Relaxed point defects in MgB2 (P6/mmm)

Each is one defect in a periodic cell, named by the atoms that it adds and removes. Nearby atoms may have rearranged, and its site needn't be the most stable one. Unless it was free, the lattice is the bulk crystal's, which may come from another functional.

Na in place of one Mg atom (B48Mg23Na), relaxed in r2SCAN:
72
Lattice="6.1355 0 -7.0274 -3.0677 5.3135 -7.0274 3.0677 5.3135 7.0274" pbc="T T T"
Mg 3.068 5.313 -10.533
B 3.068 3.542 -8.771
B 1.533 4.428 -8.771
B 4.601 4.427 -8.771
B 1.533 6.199 -8.771
B 4.601 6.2 -8.771
B 3.068 7.085 -8.771
Mg 4.613 2.637 -7.026
Mg 1.534 2.657 -7.027
Mg -0.023 5.313 -7.026
Mg 3.068 5.313 -7.022
Mg 4.613 7.99 -7.026
B 3.069 1.771 -5.264
B -0.001 3.543 -5.264
B 3.069 3.542 -5.272
B 6.135 3.541 -5.264
B 1.533 4.429 -5.272
B 4.601 4.426 -5.272
B 1.533 6.198 -5.272
B 4.601 6.201 -5.272
B -0.001 7.084 -5.264
B 3.069 7.085 -5.272
B 6.135 7.086 -5.264
B 3.069 8.856 -5.264
B 4.596 0.89 -5.218
B 6.135 1.778 -5.218
B -1.527 4.425 -5.218
B -1.527 6.202 -5.218
B 6.135 8.849 -5.218
B 4.596 9.737 -5.218
Mg 3.068 0 -3.514
Mg -1.534 2.657 -3.514
Mg 1.537 2.661 -3.523
Mg 4.599 2.661 -3.504
Mg 0.005 5.313 -3.504
Mg 3.068 5.313 -3.514
Mg 6.13 5.313 -3.523
Mg 1.537 7.966 -3.523
Mg 4.599 7.966 -3.504
B 1.54 0.89 -1.81
B 0.001 1.778 -1.81
B 3.066 1.771 -1.763
B 0 3.541 -1.763
B 3.066 3.542 -1.755
B 6.137 3.543 -1.763
B 1.534 4.426 -1.755
B 4.603 4.429 -1.755
B 7.663 4.425 -1.81
B 1.534 6.201 -1.755
B 4.603 6.198 -1.755
B 7.663 6.202 -1.81
B 0 7.086 -1.763
B 3.066 7.085 -1.755
B 6.137 7.084 -1.763
B 0.001 8.849 -1.81
B 3.066 8.856 -1.763
B 1.54 9.737 -1.81
Na 0 0 0
Mg 1.522 2.637 -0.002
Mg 4.602 2.657 0
Mg 0 5.313 0
Mg 3.068 5.313 -0.005
Mg 6.159 5.313 -0.002
Mg 1.522 7.99 -0.002
B 3.067 3.542 1.744
B 1.534 4.427 1.744
B 4.602 4.428 1.744
B 1.534 6.2 1.744
B 4.602 6.199 1.744
B 3.067 7.085 1.744
Mg 1.534 2.657 3.514
Mg 3.068 5.313 3.506
